Relaxed structures: amorphous Zn56Hf24Zr11In9 oxide

A learned potential made each cell by melting and quenching, and DFT then relaxed it at 0 K.

A cell of the glass, with its volume free (Hf10In4O60Zn24Zr5), relaxed in r2SCAN+rVV10:
103
Lattice="10.8756 0 0 0 10.8756 0 0 0 10.8756" pbc="T T T"
O 7.073 4.813 0.277
Zn 9.879 2.761 0.41
Zn 8.095 6.484 0.376
O 4.203 3.933 0.466
O 8.619 1.215 0.709
O 1.93 7.793 0.655
O 10.157 9.332 0.729
O 1.505 5.084 0.897
Zn 3.608 2.095 1.024
Hf 8.318 10.058 0.968
Zn 6.611 1.648 1.196
O 9.905 6.485 1.25
O 7.464 8.166 1.259
Zr 5.235 8.821 1.325
O 4.788 6.779 1.418
Zr 1.297 9.498 1.503
Hf 5.602 4.865 1.554
Zn 2.887 6.426 1.608
O 6.361 10.619 1.636
O 9.639 3.719 1.981
O 3.418 9.406 2.283
O 0.868 0.392 2.541
O 6.34 3.015 2.464
Zr 0.233 4.972 2.495
O 7.272 5.894 2.725
O 3.381 2.007 2.808
Hf 8.972 7.557 2.848
Zn 8.037 3.979 3.002
O 8.739 9.691 3.01
O 0.187 8.514 3.141
O 1.98 6.106 3.294
O 5.807 8.667 3.4
O 4.895 4.903 3.598
Zn 6.99 10.272 3.724
O 0.909 3.493 3.762
Hf 1.697 1.641 3.914
O 10.128 6.142 3.914
In 4.906 2.648 4.12
In 10.45 10.319 4.053
Hf 6.076 6.676 4.264
Hf 4.007 9.431 4.293
O 5.267 0.228 4.383
Zn 0.881 7.234 4.439
Zn 3.291 5.664 4.575
O 7.982 7.502 4.623
O 8.618 4.03 4.806
O 4.203 7.462 4.837
O 2.27 10.564 4.822
O 10.729 1.308 5.025
O 7.9 0.105 5.326
Zn 10.457 3.473 5.276
O 3.065 2.122 5.414
Zn 8.759 5.941 5.548
O 6.073 2.345 5.728
O 6.453 5.663 5.925
O 10.355 9.775 6.062
O 1.317 7.105 6.244
O 3.4 4.988 6.303
O 4.277 9.808 6.296
Hf 6.045 0.284 6.386
In 7.445 3.636 6.542
Hf 9.375 0.628 6.6
Zr 2.822 0.427 6.772
O 0.805 4.333 6.755
O 9.491 2.622 6.882
Zn 2.553 3.314 6.854
O 8.935 5.112 7.326
Zn 5.063 5.451 7.293
Zn 4.899 8.338 7.44
In 0.634 8.688 7.355
O 6.516 9.337 7.391
O 7.481 1.141 7.587
O 4.556 0.993 7.737
O 1.428 1.818 7.703
Hf 2.094 5.898 7.761
O 2.1 9.971 8.047
O 3.977 6.888 8.076
O 6.048 4.021 8.218
Hf 10.697 3.424 8.32
Zn 9.593 6.474 8.523
O 9.799 8.423 8.539
O 9.869 0.507 8.635
Zn 7.765 8.614 8.624
O 2.958 4.228 8.731
O 1.531 7.481 8.976
O 0.25 5.323 9.091
Zn 4.697 3.117 9.337
Zn 7.491 4.776 9.255
O 7.817 6.773 9.356
Zn 1.589 1.087 9.543
Zr 8.03 1.297 9.467
O 8.893 3.215 9.487
Zn 4.788 0.283 9.601
Zn 2.738 8.8 9.725
Zn 10.451 9.862 9.739
O 7.779 10.121 9.924
O 3.396 1.631 10.143
O 6.118 1.688 10.174
O 0.602 2.708 10.18
O 4.508 9.402 10.356
Zn 2.2 3.921 10.451
O 1.417 10.331 10.549
Zn 0.575 6.601 10.659

A cell of the glass, with its volume free (Hf10In4O57Zn23Zr4), relaxed in r2SCAN+rVV10:
98
Lattice="10.7105 0 0 0 10.7105 0 0 0 10.7105" pbc="T T T"
O 5.757 3.598 0.037
O 3.754 6.136 0.143
O 6.593 6.207 0.064
O 5.291 8.909 0.052
O 8.652 3.755 0.332
Zr 9.977 8.163 0.427
O 2.748 9.015 0.406
Hf 1.855 2.41 0.49
O 5.177 1.11 0.806
O 8.845 0.302 0.94
Zn 7.046 4.7 1.229
Hf 6.704 7.951 1.231
Zn 8.809 2.107 1.315
Hf 10.229 4.863 1.25
O 0.83 6.764 1.293
O 2.566 0.787 1.416
Hf 4.21 10.119 1.393
O 0.122 2.758 1.601
O 3.14 3.612 1.603
Hf 2.518 5.496 1.558
Zn 4.903 2.855 1.758
O 0.264 9.327 1.809
O 8.592 8.195 2.09
Zn 1.858 8.329 2.063
O 8.701 5.275 2.501
O 5.778 9.43 2.456
O 6.007 4.004 2.831
In 9.359 10.188 2.774
O 0.828 4.765 2.938
O 6.408 6.899 2.922
O 3.318 6.452 3.099
O 3.103 9.425 3.14
Zn 1.944 0.3 3.281
O 8.823 2.491 3.293
Hf 0.271 2.785 3.69
Zn 8.447 6.856 3.661
Zn 7.773 4.019 3.819
O 0.078 0.624 3.874
O 2.167 2.176 3.927
In 5.115 5.569 4.002
O 7.803 10.347 4.072
Zr 6.236 8.991 4.412
Zn 7.928 1.439 4.627
Zn 3.209 7.891 4.591
Zn 0.638 5.681 4.769
O 10.372 3.931 5.212
O 9.7 6.582 5.185
O 5.026 7.319 5.241
O 7.708 7.968 5.182
O 4.023 4.204 5.424
O 7.063 4.869 5.39
Zn 2.976 2.411 5.603
O 6.55 1.963 5.819
O 2.012 6.672 5.801
Zn 0.072 0.32 5.865
O 5.61 10.145 5.864
O 2.833 9.266 5.963
O 9.13 1.349 6.284
Zn 8.782 5.211 6.354
O 10.682 9.221 6.352
O 1.184 1.713 6.568
In 5.721 3.695 6.575
Zr 9.002 8.08 6.713
Zn 10.378 2.879 6.88
Zn 3.083 5.305 6.885
Zn 5.815 6.91 7.011
O 3.85 1.54 7.13
Hf 1.514 8.201 7.173
Hf 4.155 10.225 7.19
Zr 7.436 0.877 7.367
O 7.712 6.6 7.6
O 7.942 9.596 7.597
O 1.688 4.181 7.738
O 10.505 7.001 7.724
O 4.879 5.307 7.858
O 9.595 4.295 8.013
O 5.053 8.373 8.085
Zn 2.112 2.192 8.179
O 6.548 2.85 8.316
O 2.597 9.514 8.455
O 2.152 6.794 8.609
O 5.675 0.248 8.657
Hf 0.586 5.439 8.808
O 8.505 1.4 8.992
Zn 6.617 9.205 9.099
Zn 8.328 3.322 9.177
Zn 8.015 6.489 9.456
In 3.702 7.851 9.634
Hf 5.209 1.984 9.655
O 3.309 2.468 9.707
O 10.621 9.298 9.661
O 0.887 1.302 9.758
Zn 5.08 5.162 9.802
Zn 9.752 0.337 9.889
Zn 1.629 10.205 10.027
O 9.773 6.151 10.321
O 8.013 8.381 10.299
O 1.163 4.468 10.625

A cell of the glass, with its volume free (Hf10In4O60Zn24Zr5), relaxed in r2SCAN+rVV10:
103
Lattice="10.8998 0 0 0 10.8998 0 0 0 10.8998" pbc="T T T"
Zn 9.285 9.367 0.04
O 3.225 7.682 0.129
O 3.244 10.312 0.131
Zn 7.24 7.029 0.224
Zn 1.728 8.986 0.252
Zn 2.367 1.008 0.725
O 3.006 5.207 0.695
O 9.846 5.176 0.685
Hf 1.03 4.355 0.876
In 4.809 9.244 0.922
Zn 10.059 1.523 0.985
O 8.707 10.891 1.084
O 8.322 2.536 1.233
O 2.566 2.856 1.345
Hf 4.397 3.707 1.379
O 6.841 5.529 1.36
O 8.558 8.104 1.375
O 0.67 0.637 1.695
Zn 8.394 4.374 1.704
O 0.901 6.233 1.804
Zn 9.986 6.944 1.76
Hf 2.884 6.838 2.091
O 1.824 8.663 2.213
O 5.286 2.255 2.376
O 6.187 9.778 2.435
O 4.497 7.933 2.656
Zn 7.148 2.219 2.819
O 0.48 3.808 2.796
O 4.439 5.165 2.8
Zr 8.24 9.842 2.758
O 2.876 0.509 3.101
Zn 1.686 2.221 3.131
Hf 1.214 10.24 3.241
In 6.426 5.697 3.309
O 10.134 9.594 3.558
O 7.624 4.033 3.676
O 9.693 6.637 3.708
O 7.998 0.783 3.831
Zn 4.419 1.325 3.892
Zr 0.388 5.517 4.023
O 2.292 6.288 3.994
Hf 5.514 8.777 4.2
Zn 3.464 4.847 4.451
O 7.511 8.947 4.509
O 0.522 1.248 4.579
O 2.889 2.997 4.608
Zn 9.572 1.456 4.696
O 6.031 6.846 4.864
O 5.268 10.646 4.936
Zn 10.183 8.167 4.954
O 1.622 9.525 5.084
O 5.586 2.433 5.297
Zn 6.824 0.906 5.603
Zn 7.167 3.77 5.598
O 0.109 4.265 5.584
Zn 1.191 2.697 5.741
O 0.536 6.757 5.864
O 8.42 2.316 6.034
O 4.222 8.231 5.976
O 4.274 4.936 6.156
Zn 1.396 0.144 6.304
Zn 7.906 9.199 6.348
In 2.13 8.056 6.418
Hf 3.981 2.884 6.528
Zn 4.273 10.309 6.529
O 3.137 0.997 6.607
Hf 5.345 6.545 6.79
O 9.745 8.78 6.751
O 6.832 5.044 7.029
O 10.613 0.644 7.185
O 7.467 0.017 7.272
O 2.11 3.524 7.337
Zr 0.699 5.231 7.344
O 6.757 7.968 7.463
O 2.303 6.516 7.784
Hf 9.101 1.815 7.866
O 1.547 9.617 7.893
O 5.261 2.819 8.049
O 10.462 3.313 8.134
O 9.938 5.943 8.264
Zn 8.382 7.101 8.268
O 4.634 9.894 8.336
Hf 10.353 9.841 8.382
O 4.96 5.899 8.765
Hf 6.324 4.367 8.944
Zr 6.553 9.769 8.917
Zn 2.898 10.524 9.02
Zn 1.357 2.783 9.086
O 8.031 3.099 9.166
O 8.578 8.88 9.161
O 9.267 0.503 9.387
O 2.732 1.535 9.63
Zn 4.701 1.769 9.625
Zr 9.568 4.493 9.668
O 1.153 4.91 9.662
O 7.763 5.7 9.696
In 3.063 6.137 9.651
O 6.139 0.529 10.063
O 0.161 9.199 10.195
O 5.298 3.535 10.547
O 6.193 8.503 10.492
Zn 7.719 1.312 10.74
O 10.875 2.91 10.733

A cell of the glass, with its volume free (Hf10In4O57Zn23Zr4), relaxed in r2SCAN+rVV10:
98
Lattice="10.7081 0 0 0 10.7081 0 0 0 10.7081" pbc="T T T"
Zn 4.31 7.667 0.046
Zn 9.795 8.443 0.147
O 8.508 9.912 0.247
O 0.907 9.012 0.296
O 9.513 4.906 0.37
O 5.504 6.073 0.396
O 2.569 6.809 0.379
Hf 7.701 5.956 0.577
Hf 1.972 0.101 0.809
O 5.75 3.006 0.812
O 3.568 9.317 0.908
O 0.18 1.055 1.279
O 3.14 1.653 1.31
Zr 10.418 3.121 1.254
O 6.277 8.617 1.284
O 9.024 7.364 1.58
In 7.36 2.007 1.716
Zn 5.081 10.197 1.655
In 2.833 5.36 1.843
Zn 2.074 8.223 1.805
O 1.199 4.022 2.113
In 8.114 9.271 2.29
Zn 4.535 2.607 2.358
O 7.067 5.644 2.485
O 8.907 3.205 2.602
Zn 5.905 7.254 2.755
O 2.037 10.037 2.818
O 7.568 0.431 2.996
O 1.402 6.839 2.998
O 4.898 0.723 3.08
Zn 10.196 6.835 3.071
O 4.101 6.799 3.216
O 3.678 4.066 3.343
O 6.399 2.814 3.529
Zn 1.997 3.04 3.55
O 9.839 9.202 3.62
Hf 7.746 4.356 3.857
O 7.068 8.391 4.004
Hf 0.677 10.294 4.246
Zn 3.464 10.683 4.214
O 9.386 5.56 4.313
O 2.025 1.337 4.472
Zn 4.616 5.336 4.535
Zr 6.283 1.043 4.65
Zn 2.532 7.25 4.573
Zn 8.514 9.186 5.125
O 1.045 3.672 5.161
O 1.697 8.973 5.234
O 6.373 5.007 5.251
O 4.977 10.258 5.363
Zn 5.88 8.654 5.544
O 8.452 3.298 5.591
O 7.852 0.265 5.75
O 10.617 0.74 5.794
Hf 10.217 4.748 5.952
O 3.68 6.381 6.003
O 0.871 6.182 6.088
O 5.74 2.418 6.193
Hf 1.418 2.064 6.387
O 9.499 8.316 6.521
Zn 0.763 8.007 6.669
Hf 9.005 1.581 6.781
Zn 2.397 5.172 6.781
O 6.531 7.395 6.754
O 2.829 0.741 6.963
Hf 6.698 4.051 6.972
O 10.446 3.072 7.279
Zn 4.205 2.026 7.351
O 8.664 5.317 7.44
O 2.603 3.419 7.51
Zn 4.779 6.982 7.621
Hf 8.184 7.345 7.838
O 5.306 5.07 8.031
O 2.139 8.196 8.034
O 7.891 2.678 8.095
Zn 9.699 9.592 8.125
Zn 2.744 9.963 8.218
O 7.687 9.399 8.257
O 9.858 0.675 8.424
O 0.574 5.269 8.805
O 5.132 2.482 8.964
O 10.017 7.868 8.975
O 4.988 8.362 9.05
Zr 9.402 4.031 9.183
Zn 1.849 3.813 9.374
Zn 6.901 1.853 9.597
In 1.213 7.125 9.558
O 2.621 0.467 9.659
O 7.373 4.575 9.792
O 7.589 7.324 9.799
Hf 6.646 9.228 9.912
O 0.229 2.908 9.985
Zr 5.185 4.384 10.042
Zn 9.718 0.694 10.376
Zn 4.19 1.46 10.352
O 5.941 0.347 10.542
O 3.263 4.261 10.59
O 8.539 2.245 10.688

A cell of the glass, with its volume free (Hf10In4O60Zn24Zr5), relaxed in r2SCAN+rVV10:
103
Lattice="11.0138 0 0 0 11.0138 0 0 0 11.0138" pbc="T T T"
O 7.53 9.341 0.108
Hf 8.885 1.948 0.275
O 5.74 6.891 0.294
O 8.527 6.027 0.426
O 1.674 2.563 0.561
O 3.47 5.146 0.639
O 10.383 0.621 0.931
O 10.152 3.527 0.908
In 8.996 8.129 0.939
Zr 3.603 3.187 0.978
Hf 6.615 5.148 1.047
O 7.388 0.868 1.085
O 7.732 3.326 1.262
Zr 3.951 7.297 1.435
O 4.674 9.207 1.745
Zn 6.605 10.04 1.673
Zn 3.516 10.745 1.848
O 5.397 3.67 1.96
Zn 9.383 4.96 2.035
Zn 0.637 3.365 2.121
O 10.653 8.625 2.113
O 3.998 1.583 2.47
Zn 0.003 10.584 2.477
Hf 6.731 2.083 2.617
O 0.182 5.267 2.744
O 7.706 5.476 2.795
O 5.15 6.078 2.798
O 7.829 8.585 2.772
O 1.831 0.039 2.895
Zn 0.686 7.154 2.869
O 2.709 3.773 3.034
O 2.611 7.231 2.983
O 6.351 0.131 3.345
O 8.434 1.939 3.677
Zr 4.516 4.27 3.842
In 6.819 7.048 3.772
Zn 9.432 8.731 3.855
Zr 2.463 1.632 3.997
O 0.625 2.663 3.975
O 9.952 10.555 4.219
Zn 1.174 4.649 4.344
Zn 8.086 0.165 4.399
O 6.041 3.05 4.441
O 10.394 7.325 4.632
Zn 5.537 9.981 4.621
Zn 3.672 7.269 4.655
Zn 9.847 2.628 4.78
O 5.421 8.107 4.952
O 3.639 2.862 5.275
O 4.103 0.027 5.406
O 8.919 4.23 5.356
O 3.996 5.459 5.409
O 7.794 6.887 5.639
O 1.644 0.762 5.75
O 2.546 8.306 5.795
Zn 10.72 0.054 5.886
Zn 5.119 1.639 5.934
Zn 7.25 3.533 5.927
O 0.639 5.577 5.906
O 7.25 10.164 5.854
Hf 9.532 5.988 6.031
Zn 0.759 7.691 5.987
Hf 2.635 10.119 6.502
O 10.247 1.826 6.599
Zn 6.698 8.08 6.616
O 6.888 1.745 6.895
O 0.589 9.653 6.946
Hf 3.788 4.171 7.028
Zn 1.13 2.029 7.218
O 5.981 4.172 7.348
O 1.918 3.729 7.408
O 10.28 7.3 7.506
Hf 7.201 10.906 7.743
O 4.293 2.256 7.796
Zn 0.649 5.081 7.803
O 9.604 4.681 7.929
Zn 9.449 2.675 8.136
O 6.141 9.171 8.058
O 3.383 10.018 8.325
O 9.015 10.413 8.294
O 3.886 5.537 8.514
O 7.341 6.79 8.604
Hf 10.403 9.095 8.561
Zn 5.815 5.655 8.722
O 1.882 1.263 8.813
Zr 6.142 2.741 8.955
O 5.832 0.573 9.094
Hf 3.813 0.829 9.253
O 8.036 2.131 9.395
In 9.195 6.06 9.429
O 10.562 2.119 9.734
O 0.771 5.454 9.682
O 0.66 9.949 9.835
In 6.456 8.226 9.859
Zn 2.672 5.887 9.989
Zn 2.484 9.279 9.96
O 6.425 4.39 10.135
O 9.829 7.923 10.057
O 4.519 2.428 10.386
Zn 0.401 3.792 10.443
Hf 0.894 0.824 10.571
O 2.907 7.685 10.763
O 2.892 0.056 10.963

A cell of the glass, with its volume free (Hf11In2O59Zn24Zr5), relaxed in r2SCAN+rVV10:
101
Lattice="10.8291 0 0 0 10.8291 0 0 0 10.8291" pbc="T T T"
O 7.882 4.254 0.009
Zn 9.732 4.811 0.034
O 6.113 9.972 0.004
O 9.162 10.62 0.316
O 0.655 8.836 0.377
In 1.719 6.147 0.662
Zn 9.709 7.87 0.713
O 3.457 9.683 0.654
O 3.06 4.59 0.841
O 9.82 3.049 1.03
Zn 0.146 10.546 0.963
Zn 5.497 1.927 1.087
O 10.542 6.215 1.251
Zr 4.677 8.256 1.359
O 7.376 1.446 1.488
Hf 7.456 10.174 1.592
O 1.07 1.108 1.709
O 5.922 3.756 1.712
O 8.15 8.237 1.769
Zn 2.82 0.171 1.967
Zn 4.549 5.052 1.992
O 2.793 7.44 2.088
Zr 7.811 3.484 2.206
O 4.224 1.396 2.377
O 5.749 9.466 2.594
Hf 0.191 2.666 2.651
O 8.269 5.323 2.824
O 5.3 6.692 2.875
Zn 10.097 5.814 3.081
Zn 7.333 7.021 3.072
O 0.775 4.562 3.189
O 8.394 10.383 3.378
O 2.154 9.943 3.481
O 9.31 2.518 3.578
O 4.034 4.104 3.601
Hf 1.905 8.024 3.825
O 10.743 7.53 3.942
Hf 4.788 2.21 4.101
O 1.572 2.32 4.146
O 6.712 2.788 4.222
Zn 9.544 9.133 4.196
Zn 5.785 9.87 4.442
Hf 2.311 4.178 4.522
O 2.838 6.341 4.587
Zn 1.56 0.523 4.692
Zn 8.763 0.943 4.676
Hf 4.956 6.655 4.94
O 6.888 7.459 5.039
O 10.527 10.728 5.045
O 4.455 0.432 5.054
O 4.44 8.558 5.293
O 8.686 5.225 5.55
O 3.714 2.884 5.674
Zn 9.885 6.653 5.754
O 7.015 10.54 5.779
Hf 7.466 3.71 5.933
O 5.812 5.014 5.862
O 1.847 8.595 5.88
O 9.411 8.501 6.213
O 8.376 1.924 6.375
O 2.103 4.598 6.442
Zn 2.095 6.775 6.614
Zn 7.482 8.826 6.639
Zr 3.675 10.007 6.58
O 1.95 0.285 6.689
Zr 0.234 9.713 6.782
Zn 7.319 6.219 6.871
O 3.948 6.23 7.053
Zr 4.186 4.07 7.192
O 0.259 6.233 7.18
O 5.988 2.806 7.326
Hf 6.791 0.784 7.484
O 4.936 0.201 7.839
Zn 9.547 1.842 7.885
O 7.801 4.581 7.897
O 6.404 7.533 7.928
In 0.926 4.416 8.122
O 10.3 0.083 8.154
O 3.704 8.745 8.286
Zn 1.829 1.502 8.371
O 7.579 9.991 8.366
O 0.815 8.62 8.457
O 0.235 2.606 8.571
O 2.849 3.298 8.579
Zn 10.439 7.087 8.808
Hf 4.627 6.976 8.871
O 7.878 1.876 9.087
O 5.09 4.892 9.054
Hf 6.765 3.65 9.316
Zn 9.29 9.832 9.333
O 2.606 0.216 9.52
O 8.964 7.914 9.706
Zn 7.013 8.5 9.676
Zn 4.637 0.194 9.834
O 0.401 5.492 9.793
Hf 2.209 9.094 9.832
O 5.194 2.235 10.06
O 2.95 7.15 10.105
Zn 3.745 3.571 10.267
O 5.611 7.351 10.652
Zn 8.769 1.708 10.822
